Relaxed structures from a DFT study of one CH4 molecule in amorphous Si4O5N2

They can include metastable forms, forms that only their symmetry keeps from distorting, and reference structures, such as a clean host or a free molecule. Many lattices were held, and may come from another functional. Learned potentials proposed many of the starting structures, and made any amorphous part.

A cell of the film with one added CH4 (1 C, 4 H, 20 N, 50 O and 40 Si atoms), relaxed in r2SCAN+rVV10:
115
Lattice="11.4349 -0.0912 0.0639 -0.0918 11.4043 0.1485 0.0654 0.1486 11.1513" pbc="T T T"
O 7.309 5.402 0.39
Si 4.544 2.507 0.481
Si 1.855 7.656 0.52
Si 1.363 10.395 0.541
O 6.107 2.96 0.681
O 0.324 7.202 0.701
Si 7.553 2.239 0.855
N 3.378 3.698 1.012
O 9.044 7.347 0.959
N 2.841 6.406 1.141
N 7.072 0.618 1.204
N 2.329 9.178 1.222
O 10.89 2.119 1.275
O 7.55 9.43 1.318
N 9.618 11.086 1.3
N 4.188 1.075 1.385
O 10.083 5.037 1.375
N 5.481 7.207 1.424
Si 10.414 6.639 1.476
O 0.741 11.302 1.708
Si 5.564 0.175 1.9
Si 8.072 10.831 1.949
Si 10.915 0.629 1.953
Si 6.34 8.599 2.017
O 8.334 2.963 2.082
N 5.152 9.868 2.079
Si 4.057 6.727 2.323
Si 9.135 4.298 2.477
Si 3.507 9.516 2.491
Si 3.155 3.95 2.744
Si 3.268 1.108 2.873
O 7.988 5.347 2.966
O 1.578 4.266 3.109
O 10.723 6.994 3.055
O 1.711 1.464 3.153
O 3.625 8.039 3.219
N 4.188 5.271 3.255
O 7.173 8.01 3.318
O 3.096 10.863 3.346
O 5.629 0.651 3.494
O 3.748 2.605 3.467
O 10.726 0.761 3.56
O 10.239 3.927 3.606
O 7.861 10.94 3.624
Si 7.628 6.59 3.932
Si 0.31 4.135 4.134
Si 0.621 1.318 4.322
Si 6.918 0.397 4.469
Si 10.652 6.762 4.639
Si 5.069 5.147 4.729
O 7.594 1.859 4.833
O 6.314 6.189 4.814
O 0.48 2.774 5.013
O 5.724 3.691 5.023
N 8.977 6.585 5.003
N 0.214 5.501 5.159
O 1.078 0.253 5.415
O 11.294 7.976 5.503
Si 7 3.048 5.778
O 4.056 5.51 5.939
N 6.146 11.204 6.12
O 8.016 4.265 6.16
Si 8.571 5.755 6.423
H 9.487 2.154 6.51
Si 0.304 5.469 6.856
Si 0.303 8.261 7
O 1.313 9.505 7.032
Si 0.711 11.007 6.995
O 6.531 2.308 7.151
Si 5.696 0.914 7.281
O 10.096 5.65 7.259
O 10.553 10.874 7.343
O 8.172 9.907 7.399
Si 6.579 10.096 7.414
Si 4.318 5.514 7.536
O 4.177 1.425 7.634
C 9.639 2.181 7.589
N 0.982 6.823 7.635
N 8.088 6.836 7.609
O 0.808 4.209 7.693
O 5.974 8.608 7.672
H 10.688 1.976 7.781
O 5.82 5.896 7.914
O 1.493 0.402 8.017
H 9.374 3.156 7.995
N 10.353 8.364 8.042
H 9.023 1.42 8.068
O 3.928 4.038 8.051
O 3.505 6.731 8.199
Si 9.576 9.871 8.154
Si 6.632 7.245 8.35
Si 9.587 6.88 8.452
O 6.048 11.191 8.542
Si 3.704 2.579 8.7
Si 2.091 6.743 8.958
N 2.077 2.532 9.292
Si 1.147 3.95 9.29
Si 1.332 1.016 9.49
O 9.296 10.295 9.714
N 2.044 5.277 9.919
N 9.678 6.219 9.908
O 4.594 2.408 10.033
N 6.918 7.386 10.04
O 2.093 7.952 10.034
N 11.128 0.943 10.147
O 11.184 3.61 10.132
O 4.744 5.604 10.619
O 2.168 11.5 10.617
O 8.799 2.414 10.834
Si 8.411 6.657 10.836
Si 10.3 10.86 10.847
Si 10.445 2.376 10.861
O 0.122 9.912 10.915
Si 3.232 5.263 11.203
Si 6.026 6.435 11.186
